Relaxed structures from a DFT study of the etch step *Re + *Cl → ReCl(g) (the Re is an adatom, and takes Cl from the terrace) on Re(0001) with 1.0 Cl per nm² on its terrace

They can include metastable forms and reference structures, such as a clean host or a free molecule. Learned potentials proposed many of the starting structures, and made any amorphous part.

A slab (1 Cl and 65 Re atoms), relaxed in r2SCAN+rVV10 with the first 32 atoms held:
66
Lattice="11.006 0 0 -5.503 9.5315 0 0 0 22.5" pbc="T T F"
Re 0 1.589 6
Re 2.752 1.589 6
Re 5.503 1.589 6
Re 8.255 1.589 6
Re -1.376 3.971 6
Re 1.376 3.971 6
Re 4.127 3.971 6
Re 6.879 3.971 6
Re -2.752 6.354 6
Re 0 6.354 6
Re 2.752 6.354 6
Re 5.503 6.354 6
Re -4.127 8.737 6
Re -1.376 8.737 6
Re 1.376 8.737 6
Re 4.127 8.737 6
Re 1.376 0.794 8.226
Re 4.127 0.794 8.226
Re 6.879 0.794 8.226
Re 9.63 0.794 8.226
Re 0 3.177 8.226
Re 2.752 3.177 8.226
Re 5.503 3.177 8.226
Re 8.255 3.177 8.226
Re -1.376 5.56 8.226
Re 1.376 5.56 8.226
Re 4.127 5.56 8.226
Re 6.879 5.56 8.226
Re -2.752 7.943 8.226
Re 0 7.943 8.226
Re 2.752 7.943 8.226
Re 5.503 7.943 8.226
Re 0.008 1.579 10.529
Re 2.738 1.586 10.486
Re 5.501 1.587 10.519
Re 8.251 1.592 10.515
Re -1.377 3.989 10.482
Re 4.126 3.981 10.497
Re 6.878 3.971 10.498
Re -2.757 6.355 10.516
Re -0.013 6.352 10.501
Re 2.76 6.35 10.486
Re 5.503 6.353 10.511
Re -4.135 8.729 10.547
Re -1.378 8.739 10.502
Re 1.372 8.743 10.514
Re 4.13 8.742 10.54
Re 1.375 3.975 10.593
Re 1.371 0.787 12.635
Re 4.128 0.781 12.592
Re 6.887 0.788 12.606
Re 5.519 3.178 12.595
Re 8.241 3.17 12.586
Re -1.374 5.556 12.597
Re 4.128 5.56 12.582
Re 6.876 5.567 12.601
Re -2.723 7.928 12.6
Re 2.729 7.941 12.582
Re -0.013 7.961 12.594
Re 9.63 0.78 12.663
Re 2.799 3.135 12.712
Re -0.086 3.175 12.7
Re 1.382 5.631 12.709
Re 5.499 7.943 12.667
Re 1.356 3.975 14.432
Cl 5.472 9.486 14.64

A slab (1 Cl and 65 Re atoms), relaxed in r2SCAN+rVV10 with the first 32 atoms held:
66
Lattice="11.006 0 0 -5.503 9.5315 0 0 0 22.5" pbc="T T F"
Re 0 1.589 6
Re 2.752 1.589 6
Re 5.503 1.589 6
Re 8.255 1.589 6
Re -1.376 3.971 6
Re 1.376 3.971 6
Re 4.127 3.971 6
Re 6.879 3.971 6
Re -2.752 6.354 6
Re 0 6.354 6
Re 2.752 6.354 6
Re 5.503 6.354 6
Re -4.127 8.737 6
Re -1.376 8.737 6
Re 1.376 8.737 6
Re 4.127 8.737 6
Re 1.376 0.794 8.226
Re 4.127 0.794 8.226
Re 6.879 0.794 8.226
Re 9.63 0.794 8.226
Re 0 3.177 8.226
Re 2.752 3.177 8.226
Re 5.503 3.177 8.226
Re 8.255 3.177 8.226
Re -1.376 5.56 8.226
Re 1.376 5.56 8.226
Re 4.127 5.56 8.226
Re 6.879 5.56 8.226
Re -2.752 7.943 8.226
Re 0 7.943 8.226
Re 2.752 7.943 8.226
Re 5.503 7.943 8.226
Re 2.747 1.587 10.474
Re 5.503 1.588 10.508
Re 8.256 1.586 10.526
Re -1.377 3.967 10.515
Re 6.881 3.972 10.514
Re -2.751 6.354 10.512
Re 0.003 6.358 10.475
Re 5.505 6.354 10.472
Re -4.124 8.741 10.519
Re -1.374 8.733 10.516
Re 1.371 8.738 10.509
Re 4.129 8.74 10.509
Re -0.003 1.581 10.562
Re 1.371 3.967 10.566
Re 4.128 3.971 10.572
Re 2.751 6.352 10.553
Re 1.411 0.779 12.649
Re 4.13 0.79 12.591
Re 6.877 0.791 12.592
Re 9.577 0.756 12.647
Re 5.51 3.153 12.623
Re 8.228 3.187 12.597
Re -1.378 5.554 12.592
Re 6.899 5.559 12.61
Re -2.75 7.945 12.597
Re 0 7.944 12.608
Re 5.509 7.928 12.59
Re 2.747 7.955 12.59
Re 2.777 3.12 12.721
Re -0.027 3.226 12.654
Re 1.318 5.57 12.721
Re 4.201 5.607 12.718
Re 2.797 4.782 14.464
Cl -0.045 1.554 14.553

A slab (1 Cl and 65 Re atoms), relaxed in r2SCAN+rVV10 with the first 32 atoms held:
66
Lattice="11.006 0 0 -5.503 9.5315 0 0 0 22.5" pbc="T T F"
Re 0 1.589 6
Re 2.752 1.589 6
Re 5.503 1.589 6
Re 8.255 1.589 6
Re -1.376 3.971 6
Re 1.376 3.971 6
Re 4.127 3.971 6
Re 6.879 3.971 6
Re -2.752 6.354 6
Re 0 6.354 6
Re 2.752 6.354 6
Re 5.503 6.354 6
Re -4.127 8.737 6
Re -1.376 8.737 6
Re 1.376 8.737 6
Re 4.127 8.737 6
Re 1.376 0.794 8.226
Re 4.127 0.794 8.226
Re 6.879 0.794 8.226
Re 9.63 0.794 8.226
Re 0 3.177 8.226
Re 2.752 3.177 8.226
Re 5.503 3.177 8.226
Re 8.255 3.177 8.226
Re -1.376 5.56 8.226
Re 1.376 5.56 8.226
Re 4.127 5.56 8.226
Re 6.879 5.56 8.226
Re -2.752 7.943 8.226
Re 0 7.943 8.226
Re 2.752 7.943 8.226
Re 5.503 7.943 8.226
Re 2.748 1.589 10.506
Re 5.504 1.594 10.514
Re 8.259 1.589 10.506
Re -1.362 3.963 10.493
Re 1.363 3.964 10.493
Re 4.128 3.972 10.524
Re 6.878 3.973 10.523
Re -2.751 6.364 10.492
Re 2.751 6.364 10.494
Re 5.503 6.353 10.507
Re -4.132 8.741 10.524
Re -1.384 8.731 10.489
Re 1.384 8.731 10.489
Re 4.132 8.741 10.524
Re 0 1.58 10.576
Re 0 6.358 10.596
Re 4.115 0.811 12.582
Re 6.892 0.81 12.583
Re 0.002 3.24 12.63
Re 2.785 3.182 12.591
Re 5.503 3.166 12.615
Re 8.222 3.182 12.59
Re 4.133 5.568 12.604
Re 6.874 5.568 12.603
Re -2.746 7.94 12.585
Re 2.746 7.94 12.585
Re 5.503 7.91 12.604
Re 1.435 0.762 12.661
Re 9.571 0.762 12.66
Re -1.425 5.521 12.712
Re 1.425 5.521 12.715
Re 0 8.027 12.711
Re 0.001 6.38 14.441
Cl 0 1.586 14.522

A molecule (1 Cl and 1 Re atoms, net moment 4 μB), relaxed in r2SCAN+rVV10:
2
pbc="F F F"
Re 0.872 0.491 -0.427
Cl -0.872 -0.491 0.427

A molecule (1 Cl and 1 Re atoms, net moment 6 μB), relaxed in r2SCAN+rVV10:
2
pbc="F F F"
Re 0.564 0.753 -0.705
Cl -0.564 -0.753 0.705

A slab (1 Cl and 65 Re atoms), relaxed in r2SCAN+rVV10 with the first 32 atoms held:
66
Lattice="11.006 0 0 -5.503 9.5315 0 0 0 22.5" pbc="T T F"
Re 0 1.589 6
Re 2.752 1.589 6
Re 5.503 1.589 6
Re 8.255 1.589 6
Re -1.376 3.971 6
Re 1.376 3.971 6
Re 4.127 3.971 6
Re 6.879 3.971 6
Re -2.752 6.354 6
Re 0 6.354 6
Re 2.752 6.354 6
Re 5.503 6.354 6
Re -4.127 8.737 6
Re -1.376 8.737 6
Re 1.376 8.737 6
Re 4.127 8.737 6
Re 1.376 0.794 8.226
Re 4.127 0.794 8.226
Re 6.879 0.794 8.226
Re 9.63 0.794 8.226
Re 0 3.177 8.226
Re 2.752 3.177 8.226
Re 5.503 3.177 8.226
Re 8.255 3.177 8.226
Re -1.376 5.56 8.226
Re 1.376 5.56 8.226
Re 4.127 5.56 8.226
Re 6.879 5.56 8.226
Re -2.752 7.943 8.226
Re 0 7.943 8.226
Re 2.752 7.943 8.226
Re 5.503 7.943 8.226
Re 0.01 1.58 10.491
Re 2.741 1.58 10.49
Re 5.503 1.589 10.526
Re 8.254 1.588 10.525
Re -1.379 3.985 10.491
Re 4.13 3.985 10.491
Re 6.879 3.974 10.505
Re -0.013 6.35 10.49
Re 2.764 6.35 10.491
Re -2.757 6.357 10.524
Re 5.508 6.357 10.524
Re -4.127 8.731 10.524
Re -1.378 8.736 10.505
Re 1.376 8.737 10.526
Re 4.13 8.736 10.505
Re 1.376 3.971 10.607
Re 1.376 0.813 12.593
Re 4.136 0.776 12.599
Re 6.879 0.794 12.616
Re 9.621 0.777 12.599
Re 5.523 3.179 12.599
Re 8.235 3.178 12.599
Re -1.36 5.551 12.593
Re 4.112 5.551 12.594
Re 6.879 5.565 12.615
Re -2.756 7.94 12.615
Re 5.507 7.941 12.615
Re -0.011 7.959 12.599
Re 2.763 7.959 12.599
Re -0.064 3.14 12.717
Re 2.816 3.14 12.717
Re 1.376 5.634 12.717
Re 1.375 3.971 14.487
Cl 1.375 3.97 16.745

A slab (1 Cl and 65 Re atoms), relaxed in r2SCAN+rVV10 with the first 32 atoms held:
66
Lattice="11.006 0 0 -5.503 9.5315 0 0 0 22.5" pbc="T T F"
Re 0 1.589 6
Re 2.752 1.589 6
Re 5.503 1.589 6
Re 8.255 1.589 6
Re -1.376 3.971 6
Re 1.376 3.971 6
Re 4.127 3.971 6
Re 6.879 3.971 6
Re -2.752 6.354 6
Re 0 6.354 6
Re 2.752 6.354 6
Re 5.503 6.354 6
Re -4.127 8.737 6
Re -1.376 8.737 6
Re 1.376 8.737 6
Re 4.127 8.737 6
Re 1.376 0.794 8.226
Re 4.127 0.794 8.226
Re 6.879 0.794 8.226
Re 9.63 0.794 8.226
Re 0 3.177 8.226
Re 2.752 3.177 8.226
Re 5.503 3.177 8.226
Re 8.255 3.177 8.226
Re -1.376 5.56 8.226
Re 1.376 5.56 8.226
Re 4.127 5.56 8.226
Re 6.879 5.56 8.226
Re -2.752 7.943 8.226
Re 0 7.943 8.226
Re 2.752 7.943 8.226
Re 5.503 7.943 8.226
Re 0.014 1.559 10.416
Re 2.784 6.357 10.416
Re 2.744 1.593 10.52
Re 5.498 1.592 10.522
Re 8.251 1.59 10.522
Re -1.38 3.999 10.529
Re 4.119 3.975 10.52
Re 6.871 3.972 10.512
Re -2.735 6.345 10.55
Re -0.026 6.345 10.528
Re 5.516 6.351 10.52
Re -4.118 8.727 10.52
Re -1.38 8.743 10.512
Re 1.373 8.74 10.522
Re 4.137 8.732 10.512
Re 1.389 3.964 10.576
Re 1.383 0.79 12.595
Re 4.109 0.807 12.607
Re 6.86 0.805 12.621
Re 9.604 0.758 12.601
Re -0.089 3.022 12.626
Re 5.482 3.187 12.607
Re 8.212 3.177 12.588
Re 4.134 5.556 12.594
Re 6.882 5.553 12.614
Re 1.465 5.715 12.625
Re -2.744 7.943 12.614
Re 5.53 7.928 12.616
Re -0.02 7.98 12.589
Re 2.769 7.984 12.601
Re 2.72 3.195 12.727
Re -1.365 5.554 12.797
Re 0.736 4.342 14.363
Cl -1.105 5.408 15.439
